Relaxed point defects in Cu2CrSe4 (P-42m)

Each is one defect in a periodic cell, named by the atoms that it adds and removes. Nearby atoms may have rearranged, and its site needn't be the most stable one. Unless it was free, the lattice is the bulk crystal's, which may come from another functional.

One Cr vacancy (Cr7Cu16Se32, charge +1, atomic moments summing to 0.7 μB), relaxed in r2SCAN+rVV10:
55
Lattice="0 0 -10.8191 0 10.7401 -5.4095 10.7401 0 -5.4095" pbc="T T T"
Se 9.855 9.851 -20.096
Se 9.494 6.546 -17.633
Se 6.548 9.491 -17.634
Cu 8.064 5.323 -16.192
Cr 5.372 5.368 -16.22
Cu 5.326 8.06 -16.194
Se 9.515 3.995 -14.856
Se 9.439 9.433 -14.926
Se 3.995 9.509 -14.858
Se 6.738 1.215 -14.816
Se 4.112 4.107 -14.831
Se 6.626 6.624 -14.819
Se 1.22 6.734 -14.816
Se 3.987 1.241 -12.206
Se 9.507 1.288 -12.189
Se 1.241 3.986 -12.208
Se 6.63 4.112 -12.22
Se 4.117 6.626 -12.222
Se 9.502 6.761 -12.186
Se 1.29 9.508 -12.191
Se 6.761 9.496 -12.186
Cu 8.011 0.001 -10.861
Cu 5.318 2.682 -10.853
Cu 2.684 5.317 -10.855
Cu 8.054 5.416 -10.851
Cu 0.007 8.009 -10.863
Cu 2.53 0.039 -10.797
Cr 5.292 0.006 -10.83
Cu 0.04 2.529 -10.797
Cr 0.009 5.291 -10.83
Cr 5.369 5.366 -10.821
Cr 10.737 5.451 -10.82
Cu 5.416 8.051 -10.85
Cr 5.452 10.733 -10.819
Cu 8.199 10.732 -10.794
Se 6.574 1.248 -9.451
Se 9.485 4.163 -9.455
Se 1.252 6.573 -9.452
Se 4.162 9.48 -9.455
Se 4.111 4.109 -9.422
Se 6.616 6.613 -9.407
Se 0.816 0.816 -9.247
Se 9.921 0.834 -6.909
Se 0.833 9.922 -6.91
Se 4.206 1.261 -6.802
Se 6.626 4.12 -6.802
Se 1.263 4.203 -6.803
Se 4.123 6.621 -6.804
Cr 0.01 0.008 -5.401
Cu 2.741 0.027 -5.425
Cu 0.028 2.74 -5.426
Cu 5.432 2.676 -5.359
Cu 2.68 5.426 -5.36
Cu 0.001 8.199 -5.385
Se 1.279 1.28 -4.045

One Cr vacancy (Cr7Cu16Se32, charge +3, atomic moments summing to 0.7 μB), relaxed in r2SCAN+rVV10:
55
Lattice="0 0 -10.8191 0 10.7401 -5.4095 10.7401 0 -5.4095" pbc="T T T"
Se 9.927 9.919 -20.159
Se 9.503 6.542 -17.627
Se 6.544 9.501 -17.627
Cu 8.056 5.327 -16.2
Cr 5.367 5.366 -16.218
Cu 5.328 8.054 -16.201
Cr 10.717 10.715 -16.242
Se 9.496 3.977 -14.874
Se 9.428 9.422 -14.936
Se 3.979 9.493 -14.873
Se 6.716 1.216 -14.798
Se 4.115 4.111 -14.816
Se 6.62 6.62 -14.814
Se 1.217 6.71 -14.794
Se 4.003 1.24 -12.219
Se 9.494 1.267 -12.202
Se 1.24 4.003 -12.222
Se 6.626 4.126 -12.225
Se 4.129 6.624 -12.226
Se 9.528 6.742 -12.189
Se 1.268 9.492 -12.203
Se 6.747 9.521 -12.187
Cu 5.321 2.686 -10.857
Cu 2.688 5.321 -10.859
Cu 2.536 0.017 -10.843
Cr 5.279 0.002 -10.826
Cu 7.989 0.025 -10.837
Cu 0.015 2.534 -10.849
Cr 0.003 5.276 -10.826
Cr 5.366 5.364 -10.818
Cu 8.052 5.431 -10.847
Cr 10.735 5.435 -10.799
Cu 0.031 7.985 -10.839
Cu 5.432 8.049 -10.846
Cr 5.438 10.732 -10.8
Se 6.531 1.244 -9.419
Se 4.111 4.112 -9.423
Se 9.46 4.162 -9.444
Se 1.244 6.527 -9.419
Se 6.599 6.597 -9.384
Se 4.165 9.458 -9.443
Se 0.859 0.861 -9.315
Se 9.898 0.821 -6.943
Se 0.826 9.893 -6.942
Se 4.184 1.252 -6.772
Se 6.611 4.124 -6.809
Se 1.254 4.18 -6.772
Se 4.123 6.609 -6.809
Cu 2.717 0 -5.399
Cu 8.197 0.027 -5.391
Cu 0.003 2.715 -5.4
Cu 5.423 2.677 -5.356
Cu 2.679 5.419 -5.354
Cu 0.034 8.191 -5.392
Se 1.207 1.207 -3.995

One Cr vacancy (Cr7Cu16Se32, charge +1, atomic moments summing to 0.6 μB), relaxed in HSE06:
55
Lattice="0 0 -10.8191 0 10.7401 -5.4095 10.7401 0 -5.4095" pbc="T T T"
Se 9.868 9.865 -20.104
Se 9.511 6.509 -17.625
Se 6.511 9.509 -17.625
Cu 8.015 10.736 -16.274
Cu 8.062 5.309 -16.179
Cr 5.373 5.37 -16.222
Cu 5.311 8.059 -16.181
Se 9.472 9.467 -14.894
Se 9.552 4.023 -14.837
Se 4.141 4.137 -14.835
Se 6.598 6.596 -14.817
Se 4.023 9.547 -14.84
Se 4.01 1.198 -12.219
Se 9.53 1.259 -12.223
Se 1.198 4.008 -12.222
Se 6.602 4.142 -12.217
Se 4.146 6.598 -12.218
Se 9.543 6.733 -12.204
Se 1.26 9.529 -12.224
Se 6.735 9.538 -12.203
Cu 5.301 2.68 -10.866
Cu 2.683 5.297 -10.868
Cu 8.056 5.434 -10.862
Cu 0 8.012 -10.865
Cu 5.434 8.053 -10.861
Cu 2.533 0.044 -10.783
Cr 5.289 0.003 -10.829
Cu 0.046 2.532 -10.782
Cr 0.007 5.288 -10.829
Cr 5.371 5.368 -10.819
Cu 10.736 8.188 -10.791
Cr 5.455 10.735 -10.82
Cu 8.19 10.732 -10.791
Se 6.544 1.227 -9.463
Se 9.506 4.193 -9.467
Se 1.232 6.541 -9.465
Se 4.193 9.503 -9.467
Se 4.141 4.139 -9.417
Se 6.59 6.587 -9.406
Se 0.791 0.791 -9.244
Se 9.941 0.819 -6.891
Se 0.821 9.938 -6.893
Se 4.245 1.242 -6.798
Se 1.245 4.244 -6.798
Se 6.599 4.152 -6.808
Se 4.155 6.594 -6.809
Cr 0.01 0.008 -5.4
Cu 2.738 0.026 -5.436
Cu 0.028 2.737 -5.437
Cu 5.451 2.679 -5.354
Cu 2.682 5.448 -5.353
Cr -0.001 5.454 -5.41
Se 6.707 1.179 -3.98
Se 1.253 1.254 -4.026
Se 1.182 6.704 -3.979

One Cr vacancy (Cr7Cu16Se32), loosely relaxed in HSE06:
55
Lattice="0 0 -10.8191 0 10.7401 -5.4095 10.7401 0 -5.4095" pbc="T T T"
Se 9.851 9.85 -20.113
Se 9.519 6.518 -17.623
Se 6.519 9.517 -17.625
Cu 8.013 10.738 -16.252
Cu 8.062 5.314 -16.189
Cu 5.315 8.058 -16.193
Cr 5.279 10.738 -16.237
Se 9.488 9.486 -14.892
Se 9.536 4.013 -14.843
Se 4.136 4.135 -14.842
Se 6.6 6.599 -14.827
Se 4.009 9.528 -14.849
Se 3.999 1.195 -12.22
Se 9.52 1.264 -12.189
Se 1.196 3.998 -12.22
Se 6.601 4.134 -12.211
Se 4.138 6.596 -12.213
Se 9.535 6.734 -12.2
Se 1.264 9.521 -12.191
Se 6.735 9.531 -12.197
Cu 5.295 2.673 -10.863
Cu 2.677 5.293 -10.865
Cu 8.055 5.426 -10.858
Cu 5.426 8.052 -10.857
Cu 2.523 0.005 -10.81
Cu 0.011 2.525 -10.803
Cr 0.003 5.28 -10.827
Cr 5.368 5.364 -10.816
Cu 0.001 8.013 -10.843
Cr 5.465 10.736 -10.814
Se 6.528 1.219 -9.452
Se 1.227 6.531 -9.453
Se 4.137 4.135 -9.419
Se 9.514 4.21 -9.448
Se 6.59 6.587 -9.41
Se 4.207 9.51 -9.449
Se 0.769 0.769 -9.261
Se 9.917 0.849 -6.943
Se 0.838 9.924 -6.946
Se 4.236 1.228 -6.797
Se 6.601 4.145 -6.809
Se 1.232 4.235 -6.796
Se 4.15 6.594 -6.813
Cr 0.012 0.012 -5.412
Cu 2.743 0.016 -5.42
Cu 8.195 0.029 -5.417
Cu 0.018 2.743 -5.419
Cu 5.44 2.674 -5.361
Cu 2.677 5.441 -5.361
Cr 5.372 5.369 -5.41
Cr -0.001 5.466 -5.405
Cu 0.029 8.197 -5.421
Se 1.252 1.25 -4.048
Se 6.726 1.199 -3.994
Se 1.2 6.73 -3.996

One Cr vacancy (Cr7Cu16Se32, charge -2), loosely relaxed in HSE06:
55
Lattice="0 0 -10.8191 0 10.7401 -5.4095 10.7401 0 -5.4095" pbc="T T T"
Se 9.885 9.885 -20.051
Se 9.551 6.549 -17.648
Se 6.546 9.551 -17.642
Cu 8.06 5.343 -16.257
Cu 10.733 8.012 -16.219
Cu 5.339 8.06 -16.25
Cu 8.015 10.728 -16.215
Se 9.47 3.996 -14.922
Se 4.129 4.121 -14.884
Se 6.598 6.595 -14.877
Se 3.998 9.475 -14.912
Se 9.491 9.485 -14.848
Se 9.5 1.235 -12.183
Se 4.006 1.258 -12.163
Se 1.253 4.008 -12.177
Se 6.615 4.132 -12.194
Se 4.132 6.607 -12.2
Se 1.234 9.502 -12.188
Se 9.48 6.757 -12.129
Se 6.758 9.475 -12.133
Cu 2.512 0.015 -10.818
Cr 5.275 0.002 -10.825
Cu 0.008 2.513 -10.833
Cu 5.349 2.674 -10.818
Cu 10.73 2.73 -10.82
Cr 0 5.273 -10.831
Cu 2.672 5.341 -10.827
Cr 5.367 5.366 -10.816
Cu 8.058 5.393 -10.806
Cu 5.388 8.055 -10.812
Cu 2.73 10.729 -10.826
Cr 5.472 10.736 -10.813
Se 6.533 1.188 -9.403
Se 4.141 4.142 -9.418
Se 9.543 4.206 -9.402
Se 1.189 6.525 -9.407
Se 6.578 6.583 -9.4
Se 4.203 9.541 -9.409
Se 0.854 0.865 -9.226
Se 9.897 0.866 -6.984
Se 0.88 9.89 -6.981
Se 4.208 1.174 -6.831
Se 6.594 4.139 -6.848
Se 1.178 4.206 -6.826
Se 4.133 6.596 -6.841
Cr 0.004 0.003 -5.397
Cu 8.241 0.003 -5.396
Cu 5.398 2.668 -5.431
Cu 2.67 5.393 -5.421
Cr 5.364 5.364 -5.44
Cr 0 5.472 -5.401
Cu 0.02 8.24 -5.399
Se 6.736 1.26 -4.07
Se 1.262 6.733 -4.062
Se 1.243 1.24 -4.037

One Cr vacancy (Cr7Cu16Se32, charge -3, atomic moments summing to 0.2 μB), relaxed in HSE06:
55
Lattice="0 0 -10.8191 0 10.7401 -5.4095 10.7401 0 -5.4095" pbc="T T T"
Se 9.901 9.901 -20.476
Se 9.492 6.597 -17.588
Se 6.598 9.487 -17.587
Cu 10.561 2.562 -16.398
Cu 2.566 10.556 -16.389
Cr 5.361 5.358 -16.151
Cu 8.056 5.368 -16.164
Cu 10.72 8.048 -16.176
Cu 5.368 8.053 -16.164
Cr 5.335 10.734 -16.213
Cu 8.051 10.71 -16.172
Se 9.533 4.05 -14.856
Se 4.054 9.528 -14.851
Se 4.113 4.108 -14.728
Se 6.606 6.604 -14.737
Se 9.513 9.506 -14.738
Se 4.074 1.215 -12.172
Se 9.53 1.197 -12.163
Se 1.22 4.073 -12.176
Se 6.613 4.115 -12.209
Se 4.117 6.612 -12.208
Se 9.509 6.682 -12.161
Se 1.202 9.531 -12.164
Se 6.682 9.507 -12.162
Cu 5.338 2.671 -10.805
Cr -0.001 5.332 -10.805
Cu 2.675 5.333 -10.804
Cr 5.365 5.363 -10.778
Cu 8.051 5.396 -10.809
Cr 10.727 5.405 -10.804
Cu 5.396 8.051 -10.808
Cr 5.408 10.727 -10.805
Se 0.847 0.847 -9.649
Se 6.565 1.213 -9.396
Se 4.111 4.107 -9.363
Se 9.503 4.162 -9.409
Se 1.217 6.561 -9.397
Se 6.611 6.61 -9.355
Se 4.165 9.506 -9.408
Se 8.972 1.778 -7.14
Se 1.779 8.969 -7.136
Se 4.15 1.228 -6.781
Se 1.229 4.148 -6.78
Se 6.595 4.119 -6.759
Se 4.118 6.591 -6.756
Cu 8.176 0.194 -5.573
Cu 0.199 8.174 -5.568
Cu 2.693 0.005 -5.373
Cu 0.003 2.691 -5.374
Cr 0.003 0 -5.322
Cu 5.348 2.664 -5.334
Cu 2.665 5.343 -5.33
Se 6.674 1.19 -4.023
Se 1.19 6.668 -4.019
Se 1.24 1.24 -3.946

One Cr vacancy (Cr7Cu16Se32, charge -6), relaxed in HSE06:
55
Lattice="0 0 -10.8191 0 10.7401 -5.4095 10.7401 0 -5.4095" pbc="T T T"
Se 9.478 6.621 -17.624
Se 6.624 9.478 -17.623
Cu 10.734 2.049 -16.271
Cu 2.044 10.728 -16.269
Cr 5.371 5.372 -16.183
Cu 8.072 5.363 -16.15
Cu 10.731 8.084 -16.232
Cu 8.087 10.732 -16.232
Cr 10.739 10.737 -16.24
Cu 5.366 8.073 -16.149
Se 9.62 3.972 -14.98
Se 3.976 9.622 -14.978
Se 4.131 4.129 -14.774
Se 6.612 6.611 -14.775
Se 9.546 9.545 -14.787
Se 9.539 1.198 -12.272
Se 6.62 4.128 -12.255
Se 4.127 6.621 -12.255
Se 1.2 9.536 -12.271
Se 3.987 1.138 -12.077
Se 1.14 3.987 -12.079
Se 9.618 6.748 -12.079
Se 6.751 9.617 -12.077
Cu 5.36 2.68 -10.872
Cu 2.679 5.36 -10.872
Cr 5.382 5.383 -10.861
Cu 8.073 5.373 -10.878
Cu 5.372 8.074 -10.877
Cr 5.4 0.005 -10.82
Cu 10.734 2.647 -10.831
Cr 0.004 5.397 -10.82
Cu 10.733 8.692 -10.824
Cu 2.649 10.734 -10.832
Cu 8.701 10.728 -10.823
Se 4.145 4.146 -9.473
Se 6.631 6.632 -9.488
Se 6.629 1.261 -9.425
Se 9.482 4.105 -9.429
Se 1.259 6.625 -9.424
Se 4.106 9.484 -9.428
Se 1.638 1.633 -9.304
Se 9.085 9.08 -9.269
Se 9.094 1.603 -7.004
Se 1.613 9.086 -7.001
Se 4.111 1.267 -6.807
Se 1.267 4.109 -6.807
Se 6.635 4.109 -6.721
Se 4.104 6.639 -6.717
Cr 5.337 0.005 -5.409
Cr 0.005 5.335 -5.409
Cu 5.364 2.671 -5.336
Cu 2.671 5.36 -5.336
Se 6.755 1.127 -4.152
Se 1.128 6.749 -4.148
Se 1.19 1.189 -3.977

One Cr vacancy (Cr7Cu16Se32, charge -4), loosely relaxed in HSE06:
55
Lattice="0 0 -10.8191 0 10.7401 -5.4095 10.7401 0 -5.4095" pbc="T T T"
Se 9.921 9.917 -20.589
Se 9.48 6.598 -17.576
Se 6.602 9.478 -17.581
Cu 10.497 2.581 -16.457
Cu 2.576 10.502 -16.472
Cu 10.724 8.062 -16.19
Cr 5.348 10.737 -16.207
Cu 8.063 10.721 -16.192
Cr 5.364 5.362 -16.142
Cu 8.061 5.393 -16.109
Cu 5.392 8.059 -16.116
Se 4.051 9.547 -14.852
Se 9.546 4.056 -14.838
Se 4.109 4.107 -14.736
Se 6.605 6.608 -14.712
Se 9.561 9.561 -14.742
Se 4.087 1.218 -12.166
Se 9.521 1.219 -12.206
Se 1.217 4.083 -12.158
Se 6.59 4.14 -12.16
Se 4.141 6.584 -12.161
Se 1.219 9.52 -12.206
Se 9.498 6.68 -12.142
Se 6.685 9.498 -12.146
Cu 5.349 2.674 -10.772
Cr -0.001 5.346 -10.791
Cu 2.676 5.346 -10.767
Cr 5.364 5.362 -10.754
Cu 8.051 5.377 -10.771
Cr 10.728 5.405 -10.794
Cu 5.38 8.049 -10.778
Cr 5.406 10.727 -10.8
Se 0.864 0.863 -9.77
Se 6.602 1.209 -9.378
Se 4.133 4.128 -9.363
Se 9.517 4.13 -9.385
Se 1.214 6.603 -9.374
Se 6.588 6.588 -9.357
Se 4.132 9.515 -9.392
Se 1.897 8.856 -7.255
Se 8.857 1.901 -7.249
Se 4.16 1.23 -6.789
Se 1.23 4.159 -6.784
Se 6.658 4.084 -6.677
Se 4.085 6.652 -6.68
Cu 8.171 0.251 -5.634
Cu 0.254 8.169 -5.636
Cr 0.01 0.009 -5.378
Cu 2.691 0.008 -5.396
Cu 0.007 2.69 -5.392
Cu 5.337 2.663 -5.315
Cu 2.665 5.336 -5.313
Se 1.215 1.213 -3.956
Se 6.676 1.188 -4.023
Se 1.192 6.676 -4.02

One Cr vacancy (Cr7Cu16Se32, charge +2, atomic moments summing to 1.4 μB), relaxed in HSE06:
55
Lattice="0 0 -10.8191 0 10.7401 -5.4095 10.7401 0 -5.4095" pbc="T T T"
Se 9.934 9.929 -20.174
Se 9.506 6.519 -17.614
Se 6.52 9.505 -17.615
Cu 2.547 10.739 -16.254
Cu 8.057 5.307 -16.181
Cr 5.37 5.369 -16.221
Cu 5.309 8.055 -16.183
Cr 10.729 10.728 -16.239
Se 9.469 9.468 -14.873
Se 9.544 4.016 -14.846
Se 4.145 4.143 -14.824
Se 6.593 6.592 -14.814
Se 4.016 9.539 -14.849
Se 4.035 1.196 -12.234
Se 9.517 1.248 -12.233
Se 1.195 4.035 -12.237
Se 6.605 4.149 -12.224
Se 4.152 6.603 -12.224
Se 9.565 6.721 -12.206
Se 1.248 9.516 -12.234
Se 6.724 9.561 -12.203
Cu 5.307 2.685 -10.87
Cu 2.686 5.305 -10.872
Cu 8.056 5.445 -10.866
Cu 5.445 8.054 -10.864
Cr 5.291 0.002 -10.826
Cu 8.005 0.006 -10.841
Cu -0.001 2.546 -10.845
Cr 0.004 5.291 -10.827
Cr 5.371 5.37 -10.823
Cr 10.737 5.438 -10.807
Cu 0.008 8.004 -10.84
Cr 5.44 10.736 -10.807
Se 9.485 4.194 -9.46
Se 4.195 9.483 -9.46
Se 6.525 1.232 -9.448
Se 4.142 4.141 -9.424
Se 1.234 6.524 -9.45
Se 6.588 6.585 -9.402
Se 0.827 0.828 -9.322
Se 9.913 0.82 -6.934
Se 0.817 9.913 -6.934
Se 4.219 1.242 -6.772
Se 1.244 4.218 -6.771
Se 6.589 4.152 -6.812
Se 4.153 6.587 -6.813
Cu 2.719 0.01 -5.404
Cu 8.185 0.051 -5.402
Cu 0.011 2.718 -5.404
Cu 0.054 8.183 -5.404
Cu 5.447 2.681 -5.349
Cu 2.682 5.447 -5.347
Se 1.202 1.202 -3.971
Se 6.687 1.184 -3.964
Se 1.182 6.686 -3.962

One Cr vacancy (Cr7Cu16Se32, charge +3, atomic moments summing to 0.7 μB), relaxed in HSE06:
55
Lattice="0 0 -10.8191 0 10.7401 -5.4095 10.7401 0 -5.4095" pbc="T T T"
Se 9.929 9.922 -20.182
Se 9.519 6.519 -17.611
Se 6.521 9.517 -17.611
Cu 8.055 5.316 -16.185
Cr 5.368 5.366 -16.218
Cu 5.318 8.053 -16.186
Cr 5.282 10.737 -16.231
Cr 10.72 10.718 -16.241
Se 9.534 4 -14.861
Se 4.002 9.531 -14.861
Se 9.462 9.458 -14.888
Se 4.142 4.138 -14.821
Se 6.59 6.588 -14.805
Se 4.044 1.199 -12.235
Se 9.527 1.233 -12.245
Se 1.199 4.043 -12.238
Se 6.597 4.162 -12.226
Se 4.164 6.596 -12.227
Se 9.567 6.706 -12.211
Se 1.235 9.526 -12.245
Se 6.71 9.561 -12.209
Cu 0.017 2.537 -10.852
Cu 5.321 2.681 -10.866
Cu 2.683 5.319 -10.868
Cu 8.052 5.452 -10.854
Cu 5.453 8.05 -10.853
Cu 2.539 0.016 -10.849
Cu 7.997 0.029 -10.832
Cr -0.001 5.28 -10.822
Cr 5.366 5.364 -10.816
Cr 10.736 5.433 -10.802
Cu 0.033 7.994 -10.833
Cr 5.437 10.734 -10.802
Se 9.482 4.194 -9.451
Se 6.501 1.217 -9.415
Se 4.137 4.135 -9.427
Se 1.218 6.498 -9.416
Se 6.567 6.565 -9.373
Se 4.198 9.481 -9.45
Se 0.828 0.828 -9.325
Se 9.911 0.807 -6.94
Se 0.81 9.906 -6.94
Se 4.214 1.232 -6.766
Se 1.235 4.21 -6.765
Se 6.586 4.157 -6.813
Se 4.158 6.583 -6.813
Cu 2.71 -0.001 -5.398
Cu 8.183 0.03 -5.399
Cu 0.001 2.707 -5.398
Cu 5.442 2.678 -5.35
Cu 0.038 8.179 -5.4
Cu 2.68 5.44 -5.348
Se 6.685 1.178 -3.964
Se 1.178 6.68 -3.961
Se 1.177 1.176 -3.949

Cr in place of one Se atom (Cr9Cu16Se31, atomic moments summing to 3.4 μB), loosely relaxed in r2SCAN+rVV10:
56
Lattice="0 0 -10.8191 0 10.7401 -5.4095 10.7401 0 -5.4095" pbc="T T T"
Se 9.585 6.417 -17.687
Se 6.418 9.589 -17.687
Cr 10.719 10.726 -16.335
Cu 8.13 5.33 -16.173
Cr 5.438 5.439 -16.189
Cu 5.335 8.13 -16.175
Se 9.405 9.396 -15.062
Se 6.726 6.723 -14.853
Se 4.193 4.193 -14.758
Se 9.537 4.057 -14.731
Se 4.073 9.544 -14.734
Se 9.446 1.344 -12.395
Se 1.339 9.447 -12.395
Se 9.596 6.595 -12.291
Se 6.594 9.594 -12.292
Se 6.639 4.136 -12.221
Se 4.133 6.642 -12.218
Se 3.898 1.391 -11.974
Se 1.403 3.886 -11.968
Cr 10.651 10.643 -11.11
Cu 7.992 0.019 -10.99
Cu 0.018 7.989 -10.999
Cu 8.126 5.393 -10.887
Cu 5.394 8.128 -10.885
Cr 5.286 0.085 -10.751
Cr 5.449 5.451 -10.82
Cu 5.395 2.77 -10.745
Cr 0.083 5.277 -10.749
Cu 2.769 5.398 -10.743
Cu 2.509 0.056 -10.584
Cu 0.057 2.498 -10.586
Se 6.705 1.291 -9.454
Se 9.522 4.061 -9.524
Se 1.289 6.712 -9.458
Se 6.752 6.751 -9.51
Se 9.413 9.408 -9.515
Se 4.061 9.523 -9.522
Se 4.26 4.262 -9.313
Cr 0.313 0.318 -8.642
Se 4.106 1.4 -6.823
Se 9.431 1.407 -6.843
Se 1.399 4.111 -6.823
Se 6.663 4.154 -6.771
Se 4.15 6.666 -6.77
Se 1.421 9.423 -6.834
Cu 2.668 0.056 -5.53
Cr 5.335 0.08 -5.458
Cu 7.994 0.09 -5.452
Cu 0.056 2.675 -5.532
Cr 0.078 5.337 -5.457
Cu 0.094 7.991 -5.451
Cu 5.378 2.758 -5.372
Cu 2.756 5.381 -5.369
Se 1.219 1.225 -4.068
Se 6.589 1.273 -4
Se 1.269 6.587 -3.994

Cr in place of one Se atom (Cr9Cu16Se31, charge +2, atomic moments summing to 1.7 μB), loosely relaxed in r2SCAN+rVV10:
56
Lattice="0 0 -10.8191 0 10.7401 -5.4095 10.7401 0 -5.4095" pbc="T T T"
Se 9.475 9.473 -20.332
Se 9.515 6.482 -17.665
Se 6.49 9.52 -17.65
Cu 10.696 8.02 -16.36
Cu 8.022 10.721 -16.349
Cu 8.106 5.331 -16.151
Cr 5.418 5.411 -16.181
Cu 5.339 8.104 -16.145
Se 9.468 9.472 -14.957
Se 9.57 4.079 -14.761
Se 4.153 4.151 -14.788
Se 6.675 6.667 -14.789
Se 4.069 9.563 -14.764
Se 9.448 1.342 -12.347
Se 1.335 9.445 -12.344
Se 6.657 4.15 -12.225
Se 9.575 6.639 -12.231
Se 4.16 6.651 -12.233
Se 6.643 9.575 -12.23
Se 3.991 1.344 -12.096
Se 1.343 3.985 -12.099
Cr 10.64 10.645 -11.207
Cu 8.109 5.407 -10.853
Cu 5.41 8.104 -10.858
Cr 5.325 0.063 -10.782
Cu 5.407 2.74 -10.8
Cr 0.064 5.326 -10.794
Cu 2.741 5.407 -10.811
Cr 5.427 5.423 -10.818
Cu 2.582 0.03 -10.742
Cu 0.023 2.586 -10.739
Se 6.694 1.286 -9.461
Se 9.508 4.061 -9.505
Se 1.285 6.702 -9.48
Se 6.701 6.701 -9.454
Se 4.058 9.497 -9.512
Se 4.189 4.193 -9.384
Cr 0.324 0.32 -8.56
Se 9.394 1.423 -6.872
Se 1.419 9.407 -6.877
Se 4.146 1.36 -6.829
Se 1.365 4.147 -6.829
Se 6.659 4.151 -6.77
Se 4.166 6.657 -6.771
Cr -0.001 0.002 -5.489
Cu 2.683 0.053 -5.522
Cu 0.056 2.686 -5.523
Cr 5.347 0.051 -5.426
Cu 8.001 0.128 -5.391
Cu 5.399 2.73 -5.372
Cr 0.057 5.349 -5.426
Cu 2.738 5.4 -5.375
Cu 0.13 8.003 -5.401
Se 1.234 1.234 -4.072
Se 1.266 6.576 -3.95
Se 6.566 1.257 -3.941

Cr in place of one Se atom (Cr9Cu16Se31, charge -2), loosely relaxed in r2SCAN+rVV10:
56
Lattice="0 0 -10.8191 0 10.7401 -5.4095 10.7401 0 -5.4095" pbc="T T T"
Se 9.398 9.393 -20.213
Se 9.633 6.409 -17.746
Se 6.396 9.637 -17.732
Cr 10.705 10.711 -16.466
Cu 8.149 5.382 -16.219
Cr 5.46 5.456 -16.227
Cu 5.376 8.145 -16.209
Se 9.408 9.414 -15.161
Se 6.748 6.742 -14.882
Se 4.204 4.202 -14.809
Se 9.514 4.159 -14.71
Se 4.158 9.5 -14.69
Se 9.52 1.368 -12.552
Se 1.366 9.526 -12.546
Se 9.562 6.63 -12.268
Se 6.635 9.564 -12.257
Se 6.622 4.113 -12.225
Se 4.127 6.63 -12.227
Se 3.814 1.367 -11.865
Se 1.366 3.835 -11.909
Cu 7.992 0.079 -11.065
Cu 0.069 8 -11.068
Cu 8.116 5.373 -10.881
Cu 5.384 8.115 -10.869
Cr 0.084 5.292 -10.757
Cu 2.753 5.374 -10.765
Cr 5.441 5.439 -10.821
Cr 10.659 10.652 -10.85
Cr 5.284 0.081 -10.734
Cu 5.372 2.75 -10.746
Cu 2.485 0.029 -10.355
Cu 0.031 2.501 -10.4
Se 6.736 1.296 -9.474
Se 9.531 4.042 -9.539
Se 1.296 6.737 -9.494
Se 6.743 6.731 -9.497
Se 4.044 9.524 -9.527
Se 4.245 4.254 -9.318
Cr 0.224 0.224 -8.603
Se 1.388 4.125 -6.865
Se 4.123 1.388 -6.848
Se 6.694 4.161 -6.801
Se 4.167 6.691 -6.801
Se 9.505 1.354 -6.734
Se 1.367 9.497 -6.727
Cu 2.671 0.056 -5.551
Cu 0.06 2.672 -5.57
Cr 5.34 0.064 -5.463
Cr 0.064 5.337 -5.477
Cu 8.008 0.063 -5.404
Cu 5.402 2.757 -5.416
Cu 2.76 5.392 -5.426
Cu 0.062 8.002 -5.412
Se 1.147 1.156 -4.12
Se 6.571 1.278 -3.996
Se 1.28 6.562 -4.008

Cr in place of one Se atom (Cr9Cu16Se31, charge +1, atomic moments summing to 1 μB), loosely relaxed in r2SCAN+rVV10:
56
Lattice="0 0 -10.8191 0 10.7401 -5.4095 10.7401 0 -5.4095" pbc="T T T"
Se 9.515 6.428 -17.576
Se 6.44 9.513 -17.567
Cr 10.655 10.645 -16.264
Cr 5.33 5.332 -16.132
Cu 8.014 5.294 -16.133
Cr 10.707 5.283 -16.051
Cu 5.291 8.017 -16.129
Cr 5.293 10.715 -16.05
Se 9.186 9.173 -15.074
Se 6.599 6.6 -14.754
Se 4.073 4.075 -14.728
Se 9.405 4.185 -14.56
Se 4.186 9.42 -14.561
Cr 10.474 10.501 -13.6
Se 9.435 1.225 -12.191
Se 9.433 6.59 -12.181
Se 1.242 9.425 -12.185
Se 6.589 9.436 -12.17
Se 6.546 4.042 -12.098
Se 4.036 6.559 -12.087
Se 3.825 1.249 -11.911
Se 1.245 3.823 -11.91
Cr 1.125 1.122 -11.815
Cu 0.05 7.906 -10.859
Cu 7.919 0.048 -10.847
Cu 7.997 5.34 -10.761
Cu 5.263 2.662 -10.667
Cu 10.612 2.665 -10.723
Cu 2.657 5.26 -10.666
Cr 5.331 5.335 -10.693
Cr 10.681 5.351 -10.737
Cu 5.34 8.005 -10.743
Cu 2.67 10.613 -10.714
Cr 5.353 10.685 -10.727
Cu 2.817 0.286 -10.008
Cu 0.231 2.799 -10.04
Se 0.608 0.604 -9.517
Se 6.612 1.26 -9.329
Se 9.414 4.12 -9.328
Se 1.248 6.599 -9.328
Se 6.609 6.603 -9.337
Se 4.127 9.425 -9.311
Se 4.114 4.114 -9.221
Se 9.469 1.46 -6.912
Se 1.438 9.472 -6.931
Se 4.041 1.218 -6.666
Se 1.22 4.038 -6.669
Se 6.58 4.068 -6.715
Se 4.064 6.584 -6.711
Cu 7.885 0.3 -5.74
Cu 0.295 7.885 -5.748
Cu 5.327 2.643 -5.302
Cu 2.64 5.327 -5.301
Se 6.701 1.221 -3.991
Se 1.212 6.702 -3.996
Se 1.234 1.237 -3.947
